Relaxed structures from a DFT study of these cases:
- a Ga vacancy with added H near the interface of amorphous Al2O3 on amorphous InGa3Zn2O8
- a Ga vacancy near the interface of amorphous Al2O3 on amorphous InGa3Zn2O8

They can include metastable forms and reference structures, such as a clean host or a free molecule. Learned potentials proposed many of the starting structures, and made any amorphous part.

A periodic cell (Al52Ga29In10O158Zn20, charge +2, net moment 3 μB), relaxed in r2SCAN:
269
Lattice="11 0 0 0 11 0 0 0 25.3497" pbc="T T T"
Ga 8.389 3.848 0.206
O 7.89 9.386 0.217
O 0.267 9.916 0.23
In 2.528 3.937 0.441
Zn 7.635 0.374 0.707
Zn 3.602 0.718 0.658
Ga 9.596 9.074 0.918
Ga 5.576 5.209 0.999
O 5.859 7.159 0.954
O 3.712 5.513 1.143
Ga 3.254 7.327 1.075
O 5.776 3.19 1.218
O 8.934 5.405 1.167
In 10.934 6.157 1.215
O 1.419 7.739 1.217
O 9.016 2.752 1.578
O 3.28 10.102 1.648
O 0.386 0.963 1.737
O 2.996 2.32 1.672
Zn 10.971 2.863 1.687
Zn 1.412 9.866 1.864
O 6.327 0.39 2.136
O 9.009 10.547 2.103
O 0.807 4.479 2.324
O 9.844 7.76 2.313
Ga 6.024 2.102 2.644
Zn 8.313 6.37 2.803
O 3.905 7.837 2.77
O 5.989 5.435 2.873
Ga 10.286 0.373 3.145
Ga 5.634 7.264 3.12
Zn 8.744 3.568 3.267
O 7.289 7.96 3.291
Ga 3.803 9.874 3.377
In 7.311 10 3.395
Ga 2.825 2.04 3.452
O 0.369 9.823 3.565
O 4.646 2.532 3.919
O 1.024 6.736 3.91
Ga 10.742 8.055 3.915
O 2.792 0.348 4.045
O 7.244 2.449 4.003
Zn 4.788 4.563 4.028
Ga 1.28 4.842 4.095
O 9.973 1.861 4.223
O 8.775 5.15 4.28
O 5.409 9.96 4.279
Zn 2.856 7.171 4.455
O 1.744 2.968 4.564
O 3.126 5.213 4.785
O 8.661 10.669 4.879
O 3.009 8.994 5.036
O 5.112 7.316 5.133
Zn 1.582 10.349 5.106
Ga 8.274 1.47 5.233
Ga 5.507 2.398 5.621
O 10.006 7.947 5.566
Zn 10.79 2.815 5.765
O 5.906 4.243 5.777
O 0.514 4.669 5.845
Ga 4.807 9.043 5.793
O 6.649 1.091 6.229
In 7.882 4.872 6.163
Zn 4.801 5.99 6.417
O 8.818 2.803 6.485
Zn 10.709 6.309 6.533
In 2.434 3.853 6.565
In 9.068 9.503 6.608
O 0.432 10.292 6.591
O 4.034 2.424 6.775
O 7.02 9.081 7.058
O 4.565 10.218 7.169
O 1.356 7.073 7.301
O 0.975 2.339 7.362
O 9.131 5.779 7.474
Ga 0.803 8.742 7.646
Zn 1.576 0.476 7.721
Ga 6.339 10.735 7.658
O 3.671 5.125 7.782
O 6.202 6.085 7.779
O 8.636 0.103 8.105
In 8.028 2.176 8.416
O 10.073 8.755 8.386
Ga 4.422 1.894 8.493
Ga 5.412 4.656 8.695
Zn 2.697 6.697 8.696
O 4.211 7.898 8.671
O 1.927 9.653 8.72
O 6.118 1.275 8.766
In 6.328 7.913 8.768
O 7.11 3.974 8.919
O 3.191 0.695 8.97
Ga 3.845 9.701 8.984
Ga 0.296 2.682 9.09
Zn 8.78 5.089 9.224
O 9.595 3.206 9.48
O 5.788 9.871 9.528
O 0.137 0.85 9.644
O 1.531 3.908 9.649
O 4.455 3.329 9.681
Ga 9.524 10.888 9.761
Ga 9.577 7.859 9.881
O 7.816 7.323 10.082
Zn 1.766 0.002 10.318
O 10.051 6.172 10.476
O 1.85 7.03 10.456
O 8.23 1.004 10.583
O 5.154 6.102 10.626
Zn 6.355 0.345 10.652
Ga 2.931 3.258 10.731
O 9.87 9.45 10.941
O 3.09 9.768 11.06
In 0.9 5.346 11.223
O 2.315 1.654 11.422
In 9.137 2.569 11.656
O 5.682 6.051 11.715
Zn 8.428 6.325 11.805
Ga 2.403 8.183 11.781
O 10.983 3.49 11.995
O 2.905 4.543 11.99
O 5.258 1.086 12.051
O 8.233 4.478 12.133
Zn 3.616 0.172 12.364
Ga 1.042 1.594 12.798
Ga 10.032 9.186 12.798
O 10.26 1.058 12.865
O 3.627 7.513 12.887
O 8.583 7.898 12.964
O 0.732 8.369 12.981
Zn 4.189 4.658 13.307
O 0.451 5.696 13.314
O 1.963 0.055 13.41
Ga 6.086 1.983 13.384
O 7.95 2.188 13.594
O 5.924 3.82 13.579
Al 0.036 4.061 13.706
Al 7.82 4.096 13.811
O 6.722 10.241 13.845
O 1.239 2.844 14.098
Ga 7.28 8.563 14.09
Al 0.712 7.11 14.275
O 9.693 10.016 14.427
Ga 9.459 0.974 14.62
O 9.527 4.007 14.614
Al 3.785 7.561 14.603
O 7.544 5.66 14.72
O 4.253 5.763 14.946
O 5.822 7.658 14.972
O 5.513 1.493 15.111
O 3.391 9.321 15.066
Al 2.043 10.513 15.06
O 2.149 6.839 15.212
Al 6.5 0.03 15.376
O 10.352 7.338 15.4
Al 5.923 5.816 15.547
O 3.239 3.498 15.563
Al 8.789 6.506 15.74
Al 1.556 2.569 15.841
Al 2.609 5.179 15.833
O 10.56 1.905 15.948
O 8.164 8.279 15.899
O 8.127 0.44 15.953
O 2.357 0.972 15.997
Al 10.007 9.058 15.959
O 0.735 9.709 15.996
Al 4.767 2.818 16.12
O 0.858 4.327 16.16
Al 9.905 3.593 16.403
O 5.88 4.19 16.428
O 5.779 9.887 16.482
Al 4.116 9.441 16.664
Al 6.437 8.209 16.774
O 9.068 5.221 16.939
O 8.17 2.924 16.99
O 6.794 6.408 17.127
O 4.342 7.766 17.106
Al 7.379 4.461 17.358
Al 8.094 1.274 17.516
O 4.421 2.01 17.624
O 2.74 5.413 17.585
O 3 10.24 17.648
Al 1.262 9.676 17.711
O 1.652 2.542 17.793
Al 2.812 1.072 17.881
O 10.242 9.121 18.009
Al 3.054 7.069 18.117
O 10.407 3.49 18.234
Al 1.294 4.377 18.167
O 1.527 8.001 18.181
O 6.645 0.663 18.324
O 6.983 8.582 18.428
O 9.468 0.836 18.529
Al 0.041 1.823 18.537
O 0.985 0.199 18.585
O 0.243 5.752 18.647
Al 10.872 7.459 18.834
Al 7.374 6.877 18.922
Al 9.572 5.053 18.966
O 7.609 4.848 19.078
O 9.132 6.905 19.096
Al 5.24 1.627 19.169
Al 6.502 10.112 19.348
Al 9.555 10.245 19.329
O 3.517 0.994 19.635
O 4.883 9.387 19.709
O 3.591 6.879 19.762
O 2.003 4.245 19.975
O 6.036 2.983 20.113
O 6.075 6.5 20.079
O 8.06 10.079 20.24
O 0.573 1.887 20.263
Al 1.109 0.143 20.46
Al 6.225 4.763 20.519
O 5.801 0.524 20.609
O 0.308 7.546 20.645
O 2.292 9.781 20.604
O 9.832 4.662 20.701
Al 3.037 5.508 20.675
Al 5.024 7.868 20.686
O 10.593 10.221 20.733
Al 3.965 10.579 20.668
Al 1.456 3.049 21.18
O 4.428 4.683 21.402
Al 6.612 1.88 21.47
Al 0.082 5.725 21.547
Al 1.915 8.269 21.575
O 1.802 6.348 21.697
O 6.344 8.556 21.722
Al 7.696 9.568 21.911
O 8.303 2.338 21.955
O 7.237 4.907 22.039
O 3.706 8.129 21.965
Al 8.868 4.155 22.133
O 2.803 2.442 22.213
O 1.112 0.384 22.26
O 0.632 4.062 22.365
O 4.039 10.925 22.497
Al 10.727 10.181 22.586
Al 4.2 3.441 22.668
O 9.207 9.065 22.706
O 5.703 2.527 22.837
O 9.885 6.082 22.754
O 7.182 0.077 22.878
Al 2.589 0.827 23.029
O 0.927 8.831 23.03
Al 8.5 1.326 23.436
Al 6.659 5.764 23.496
O 5.085 6.375 23.642
Al 9.318 7.49 23.55
Al 4.3 7.895 23.58
Al 5.471 10.768 23.582
O 10.028 0.49 23.832
O 9.351 3.79 23.887
Al 0.118 3.985 24.034
O 7.668 7.109 24.061
O 5.445 9.123 24.26
O 4.086 3.512 24.426
O 2.156 0.582 24.681
O 2.926 7.996 24.683
O 7.601 1.945 24.84
Al 5.759 2.63 24.764
O 6.715 4.542 24.835
Al 1.104 8.402 24.795
O 5.175 0.901 24.89
O 0.987 5.189 24.974
O 10.337 7.704 24.982
O 0.549 2.615 25.062
Al 6.692 8.177 25.13
Al 0.442 0.776 25.192

A periodic cell (Al52Ga29In10O158Zn20, net moment 1 μB), relaxed in r2SCAN:
269
Lattice="11 0 0 0 11 0 0 0 25.3497" pbc="T T T"
Ga 8.379 3.887 0.233
O 7.87 9.362 0.251
O 0.301 9.901 0.261
In 2.532 3.903 0.42
Zn 7.58 0.341 0.672
Zn 3.625 0.68 0.666
O 5.669 7.184 0.831
Ga 9.605 9.074 0.918
Ga 5.552 5.219 0.997
Ga 3.401 7.332 1.047
O 5.793 3.189 1.222
O 8.939 5.447 1.181
O 3.691 5.471 1.167
In 10.968 6.169 1.232
O 1.496 7.716 1.211
O 9 2.803 1.618
O 0.391 0.987 1.749
O 3.018 2.299 1.672
Zn 10.951 2.877 1.689
O 3.315 10.082 1.691
Zn 1.456 9.724 1.879
O 6.313 0.374 2.142
O 9.025 10.546 2.113
O 9.872 7.774 2.328
O 0.782 4.484 2.356
Ga 6.038 2.095 2.643
Zn 8.32 6.368 2.814
O 3.914 7.813 2.825
O 5.982 5.469 2.86
Ga 10.319 0.372 3.141
O 7.276 7.959 3.192
Zn 8.722 3.602 3.313
Ga 5.619 7.26 3.305
Ga 3.846 9.848 3.425
In 7.328 9.998 3.385
Ga 2.836 2.025 3.452
O 0.403 9.818 3.583
O 4.657 2.523 3.917
O 1.009 6.736 3.946
Ga 10.739 8.064 3.942
O 7.262 2.422 3.996
Zn 4.785 4.554 4.011
O 2.853 0.34 4.078
Ga 1.296 4.83 4.111
O 9.985 1.832 4.26
O 8.723 5.178 4.338
O 5.456 9.874 4.316
Zn 2.83 7.176 4.488
O 1.771 2.964 4.571
O 3.133 5.226 4.8
O 8.636 10.651 4.911
O 3.059 8.974 5.1
Zn 1.635 10.347 5.123
O 5.181 7.277 5.201
Ga 8.279 1.468 5.252
Ga 5.487 2.398 5.638
O 9.986 7.944 5.587
O 5.889 4.234 5.729
Zn 10.771 2.822 5.794
O 0.521 4.661 5.854
Ga 4.868 9.003 5.895
In 7.817 4.921 6.244
O 6.659 1.126 6.258
O 8.805 2.81 6.511
Zn 4.782 5.936 6.47
In 2.429 3.863 6.613
Zn 10.705 6.291 6.553
In 9.014 9.469 6.625
O 0.475 10.304 6.595
O 4.021 2.433 6.795
O 6.946 9.06 7.043
O 4.587 10.363 7.108
O 1.335 7.075 7.314
O 0.961 2.346 7.371
O 9.157 5.752 7.519
Ga 0.814 8.755 7.637
Zn 1.561 0.491 7.746
O 6.266 6.02 7.737
Ga 6.371 10.756 7.678
O 3.659 5.127 7.845
O 8.56 0.069 8.103
O 4.216 7.955 8.267
In 7.998 2.185 8.439
O 10.091 8.82 8.401
Ga 4.413 1.91 8.516
Zn 2.727 6.735 8.698
O 1.961 9.606 8.748
O 6.103 1.272 8.808
In 6.295 7.853 8.798
Ga 3.866 9.737 8.816
Ga 5.427 4.738 8.911
O 3.173 0.691 8.968
O 7.125 3.98 9.039
Ga 0.296 2.64 9.12
Zn 8.84 5.04 9.277
O 9.593 3.144 9.503
O 5.715 9.844 9.529
O 0.145 0.786 9.596
O 4.441 3.308 9.728
O 1.517 3.876 9.653
Ga 9.514 10.845 9.75
Ga 9.665 7.86 9.894
O 7.88 7.485 10.06
O 5.368 6.221 10.275
Zn 1.773 10.925 10.34
O 10.088 6.161 10.426
O 1.9 7.015 10.466
O 8.219 0.944 10.583
Zn 6.311 0.326 10.695
Ga 2.914 3.246 10.768
O 9.972 9.447 10.96
In 0.89 5.327 11.228
O 3.058 9.729 11.18
O 2.262 1.63 11.41
O 5.784 6.031 11.525
In 9.071 2.551 11.681
Zn 8.157 6.406 11.717
Ga 2.413 8.132 11.839
O 5.183 1.147 12.043
O 10.963 3.427 12.003
O 2.846 4.554 11.989
O 8.28 4.562 12.088
Zn 3.569 0.193 12.4
Ga 0.989 1.602 12.789
Ga 10.047 9.144 12.818
O 10.198 1.053 12.918
Zn 4.327 5.265 12.926
O 3.64 7.34 12.927
O 8.572 7.912 12.94
O 0.748 8.313 13.018
Ga 5.939 2.205 13.32
O 0.419 5.659 13.322
O 1.896 0.06 13.428
O 7.8 2.289 13.443
O 5.878 4.039 13.554
Al 0.015 4.024 13.718
Al 7.812 4.152 13.746
O 6.718 10.225 13.764
O 1.221 2.812 14.114
Ga 7.277 8.56 14.077
Al 0.673 7.052 14.313
O 9.741 9.97 14.461
O 9.498 3.907 14.599
Ga 9.551 0.897 14.691
O 7.582 5.688 14.697
Al 3.773 7.535 14.679
O 5.818 7.641 14.938
O 5.483 1.544 15.041
O 4.237 5.758 14.977
O 3.372 9.314 15.038
Al 2.019 10.509 15.068
O 2.124 6.82 15.226
Al 6.478 0.07 15.259
O 10.322 7.306 15.438
Al 5.931 5.752 15.473
O 3.214 3.467 15.632
Al 2.631 5.151 15.816
Al 8.729 6.524 15.816
O 8.101 0.471 15.884
Al 1.576 2.564 15.857
O 8.15 8.312 15.896
O 2.364 0.956 16.01
O 10.584 1.858 16.002
Al 10.027 9.02 16.008
O 0.746 9.693 16.023
Al 4.751 2.812 16.129
O 0.834 4.301 16.142
Al 9.906 3.568 16.4
O 5.892 4.167 16.415
O 5.771 9.909 16.386
Al 4.114 9.469 16.638
Al 6.413 8.215 16.73
O 9.051 5.171 16.92
O 8.167 2.886 17.004
O 6.825 6.41 17.065
O 4.322 7.782 17.07
Al 7.38 4.42 17.355
Al 8.081 1.235 17.496
O 4.444 1.986 17.636
O 2.743 5.405 17.572
Al 1.278 9.669 17.739
O 3.015 10.242 17.656
O 1.662 2.542 17.809
Al 2.821 1.072 17.902
O 10.251 9.126 18.016
Al 3.051 7.054 18.122
O 10.402 3.475 18.232
Al 1.292 4.388 18.168
O 1.543 8.001 18.183
O 6.641 0.62 18.306
O 6.928 8.578 18.393
O 9.46 0.811 18.507
Al 0.037 1.816 18.526
O 0.227 5.763 18.541
O 0.989 0.201 18.591
Al 9.581 5.078 18.92
Al 7.36 6.876 18.884
Al 10.887 7.454 18.897
O 9.108 6.911 19.003
O 7.591 4.849 19.06
Al 5.263 1.598 19.19
Al 9.561 10.235 19.335
Al 6.495 10.097 19.358
O 3.541 0.971 19.654
O 4.87 9.387 19.707
O 3.573 6.861 19.778
O 1.975 4.28 19.998
O 6.074 2.971 20.104
O 6.075 6.503 20.063
O 8.063 10.023 20.219
O 0.575 1.893 20.255
Al 1.083 0.153 20.476
Al 6.251 4.761 20.51
O 5.869 0.522 20.615
O 0.301 7.534 20.625
O 2.233 9.764 20.59
O 9.866 4.758 20.654
Al 5.018 7.862 20.677
Al 3.898 10.519 20.673
Al 3.026 5.516 20.76
O 10.545 10.307 20.766
Al 1.407 3.077 21.188
O 4.466 4.655 21.375
Al 6.671 1.895 21.464
Al 0.137 5.867 21.494
Al 1.846 8.162 21.519
O 6.347 8.564 21.707
O 1.892 6.259 21.891
O 3.692 8.194 21.921
Al 7.708 9.567 21.905
O 8.354 2.371 21.974
O 7.283 4.916 22.029
Al 8.983 4.258 22.143
O 2.779 2.479 22.225
O 1.117 0.388 22.278
O 0.492 3.988 22.367
O 4.035 10.959 22.479
Al 4.217 3.435 22.648
Al 10.734 10.171 22.59
O 9.885 6.065 22.746
O 9.203 9.062 22.73
O 5.722 2.514 22.832
O 7.217 0.086 22.88
Al 2.587 0.853 23.029
O 0.92 8.814 23.032
Al 8.536 1.356 23.446
Al 6.666 5.767 23.469
O 5.093 6.392 23.524
Al 4.297 7.911 23.52
Al 5.484 10.795 23.537
Al 9.329 7.479 23.554
O 10.044 0.486 23.872
O 9.338 3.821 23.947
Al 0.108 3.98 24.052
O 7.672 7.105 24.076
O 5.45 9.148 24.208
O 4.107 3.503 24.416
O 2.179 0.587 24.691
O 2.964 8.008 24.672
Al 5.774 2.629 24.76
O 6.7 4.567 24.843
Al 1.141 8.382 24.781
O 5.198 0.891 24.888
O 7.611 1.945 24.854
O 0.987 5.175 24.994
O 10.35 7.7 24.994
O 0.566 2.613 25.082
Al 6.657 8.182 25.102
Al 0.464 0.764 25.216

A periodic cell (Al52Ga29In10O158Zn20, charge +1), relaxed in r2SCAN:
269
Lattice="11 0 0 0 11 0 0 0 25.3497" pbc="T T T"
Ga 8.388 3.847 0.218
O 7.878 9.37 0.225
O 0.269 9.905 0.234
In 2.537 3.917 0.417
Zn 7.594 0.346 0.686
Zn 3.614 0.705 0.653
Ga 9.594 9.063 0.91
Ga 5.578 5.179 0.976
O 5.891 7.153 0.958
O 3.72 5.502 1.119
Ga 3.24 7.31 1.06
O 5.795 3.167 1.215
O 8.924 5.406 1.182
In 10.924 6.149 1.202
O 1.414 7.728 1.207
O 9.028 2.747 1.584
O 0.391 0.962 1.735
O 3.008 2.316 1.671
Zn 10.983 2.864 1.678
O 3.283 10.104 1.668
Zn 1.418 9.826 1.857
O 9.007 10.531 2.111
O 6.324 0.379 2.154
O 0.788 4.487 2.336
O 9.851 7.757 2.32
Ga 6.027 2.096 2.658
Zn 8.329 6.358 2.82
O 3.912 7.815 2.754
O 5.991 5.413 2.852
Ga 5.652 7.252 3.011
Ga 10.293 0.369 3.129
Zn 8.756 3.535 3.278
O 7.289 7.932 3.334
Ga 3.812 9.874 3.394
In 7.319 9.981 3.399
Ga 2.826 2.049 3.454
O 0.378 9.822 3.564
O 4.647 2.546 3.927
O 1.048 6.744 3.931
Ga 10.758 8.052 3.923
O 7.247 2.435 4.021
Zn 4.795 4.586 4.043
O 2.826 0.363 4.068
Ga 1.267 4.844 4.102
O 9.953 1.825 4.244
O 8.796 5.124 4.282
O 5.422 9.92 4.294
Zn 2.9 7.147 4.471
O 1.714 2.954 4.558
O 3.111 5.177 4.792
O 8.629 10.637 4.917
O 3.015 8.99 5.02
Zn 1.597 10.354 5.096
O 5.056 7.255 5.169
Ga 8.251 1.437 5.263
Ga 5.488 2.402 5.637
O 10.01 7.944 5.574
Zn 10.804 2.786 5.749
O 5.917 4.247 5.78
O 0.494 4.662 5.85
Ga 4.821 8.993 5.8
O 6.603 1.065 6.23
In 7.904 4.827 6.151
O 8.795 2.772 6.515
Zn 4.84 5.94 6.492
In 2.425 3.875 6.579
Zn 10.695 6.301 6.554
In 9.019 9.461 6.634
O 0.461 10.303 6.587
O 4.013 2.432 6.785
O 6.982 9.049 7.101
O 4.542 10.125 7.208
O 1.349 7.068 7.308
O 0.974 2.341 7.356
O 9.107 5.756 7.482
Ga 0.807 8.748 7.627
Zn 1.594 0.479 7.71
Ga 6.311 10.72 7.682
O 3.643 5.124 7.833
O 6.17 6.089 7.89
O 8.592 0.089 8.12
O 10.082 8.745 8.373
Ga 4.401 1.927 8.512
In 7.993 2.192 8.467
Zn 2.647 6.662 8.736
O 1.914 9.634 8.741
O 6.089 1.279 8.769
O 4.167 7.869 8.836
Ga 5.378 4.737 8.926
In 6.313 7.914 8.882
O 3.186 0.686 8.956
O 7.079 3.986 9.045
Ga 3.823 9.704 9.048
Ga 0.275 2.678 9.073
Zn 8.752 5.096 9.255
O 9.588 3.21 9.494
O 0.115 0.85 9.618
O 5.762 9.889 9.564
O 4.418 3.314 9.743
O 1.491 3.9 9.665
Ga 9.501 10.9 9.769
Ga 9.639 7.871 9.9
O 7.871 7.415 10.124
Zn 1.729 10.988 10.306
O 10.048 6.16 10.461
O 5.331 6.284 10.482
O 1.793 7.011 10.486
O 8.215 1.028 10.585
Zn 6.341 0.368 10.678
Ga 2.876 3.251 10.765
O 9.937 9.475 10.939
O 3.07 9.767 11.071
In 0.844 5.308 11.274
O 2.281 1.621 11.397
In 9.146 2.593 11.681
O 5.382 6.315 11.751
Zn 8.405 6.371 11.812
Ga 2.359 8.185 11.772
O 2.854 4.549 12.001
O 5.229 1.107 12.061
O 10.991 3.457 12.101
O 8.233 4.519 12.102
Zn 3.588 0.195 12.374
O 10.222 0.971 12.831
Ga 0.987 1.561 12.759
Ga 10.057 9.245 12.81
O 3.659 7.521 12.855
O 8.618 7.94 12.963
O 0.749 8.371 12.986
Zn 4.345 4.875 13.063
O 0.416 5.698 13.33
O 1.936 0.018 13.393
Ga 6.065 2.035 13.374
O 5.952 3.871 13.542
O 7.935 2.194 13.555
Al 7.84 4.122 13.781
O 6.72 10.24 13.824
Al 0.143 4.062 13.902
O 1.307 2.731 14.067
Ga 7.297 8.571 14.082
Al 0.696 7.109 14.286
O 9.708 10.015 14.463
Ga 9.45 0.964 14.616
O 9.502 3.959 14.598
Al 3.822 7.555 14.614
O 7.564 5.686 14.695
O 4.269 5.751 14.882
O 5.822 7.659 14.949
O 3.405 9.316 15.042
Al 2.049 10.507 15.05
O 5.507 1.508 15.095
O 2.174 6.847 15.159
Al 6.481 0.034 15.351
O 10.351 7.341 15.421
Al 5.932 5.801 15.51
O 3.244 3.486 15.595
Al 1.608 2.563 15.81
O 0.822 4.334 15.836
Al 2.609 5.162 15.762
Al 8.78 6.519 15.761
O 8.102 0.45 15.934
O 10.547 1.887 15.936
O 8.16 8.291 15.897
O 2.375 0.956 16.003
Al 10.029 9.057 15.995
O 0.761 9.696 15.993
Al 4.767 2.818 16.128
Al 9.868 3.566 16.378
O 5.886 4.189 16.407
O 5.769 9.879 16.456
Al 4.111 9.424 16.658
Al 6.445 8.21 16.756
O 9.053 5.196 16.913
O 8.156 2.911 17.003
O 6.798 6.409 17.096
O 4.315 7.737 17.076
Al 7.372 4.454 17.356
Al 8.083 1.258 17.509
O 2.693 5.392 17.526
O 4.432 2.008 17.636
O 1.663 2.596 17.747
Al 1.277 9.676 17.715
O 3.019 10.235 17.65
Al 2.816 1.071 17.881
O 10.259 9.153 18.002
Al 3.033 7.036 18.113
O 10.435 3.502 18.181
O 1.539 8.004 18.164
O 6.639 0.645 18.314
Al 1.34 4.385 18.283
O 6.957 8.579 18.416
O 1.015 0.233 18.549
O 9.472 0.842 18.51
Al 0.044 1.832 18.499
O 0.252 5.76 18.547
Al 9.592 5.088 18.908
Al 7.375 6.877 18.905
Al 10.898 7.462 18.892
O 9.127 6.915 19.005
O 7.603 4.858 19.066
Al 5.249 1.616 19.185
Al 9.56 10.255 19.323
Al 6.495 10.108 19.352
O 3.521 0.983 19.643
O 4.873 9.387 19.698
O 3.568 6.844 19.765
O 2.021 4.272 20.024
O 6.058 2.982 20.109
O 6.08 6.507 20.074
O 0.603 1.914 20.217
O 8.064 10.061 20.218
Al 1.113 0.165 20.445
Al 6.256 4.765 20.518
O 5.836 0.527 20.61
O 9.881 4.744 20.638
O 0.315 7.535 20.617
O 2.256 9.766 20.586
Al 5.022 7.869 20.673
O 10.571 10.317 20.731
Al 3.92 10.54 20.664
Al 3.045 5.533 20.8
Al 1.426 3.058 21.206
O 4.482 4.684 21.423
Al 6.66 1.892 21.462
Al 0.14 5.867 21.485
Al 1.851 8.168 21.515
O 6.344 8.577 21.708
O 1.885 6.261 21.903
O 3.701 8.147 21.93
Al 7.709 9.577 21.896
O 8.346 2.368 21.957
O 7.287 4.919 22.029
Al 8.987 4.255 22.131
O 1.126 0.411 22.247
O 2.8 2.47 22.228
O 0.506 3.984 22.36
O 4.04 10.934 22.483
Al 10.741 10.187 22.558
Al 4.226 3.432 22.663
O 9.884 6.059 22.725
O 9.213 9.069 22.697
O 5.725 2.51 22.835
O 7.209 0.084 22.873
Al 2.596 0.839 23.024
O 0.921 8.833 23.016
Al 8.531 1.353 23.428
Al 6.675 5.758 23.478
Al 9.334 7.484 23.518
Al 4.283 7.904 23.548
Al 5.486 10.77 23.549
O 5.116 6.409 23.658
O 10.048 0.495 23.836
O 9.346 3.811 23.929
Al 0.114 3.974 24.041
O 7.687 7.103 24.045
O 5.442 9.126 24.24
O 4.113 3.497 24.427
O 2.167 0.575 24.678
O 2.93 8.006 24.681
O 7.613 1.935 24.843
Al 5.781 2.609 24.756
O 6.713 4.54 24.831
Al 1.103 8.397 24.766
O 5.194 0.88 24.886
O 0.991 5.174 24.983
O 10.335 7.694 24.97
O 0.57 2.609 25.072
Al 6.687 8.163 25.092
Al 0.448 0.766 25.185
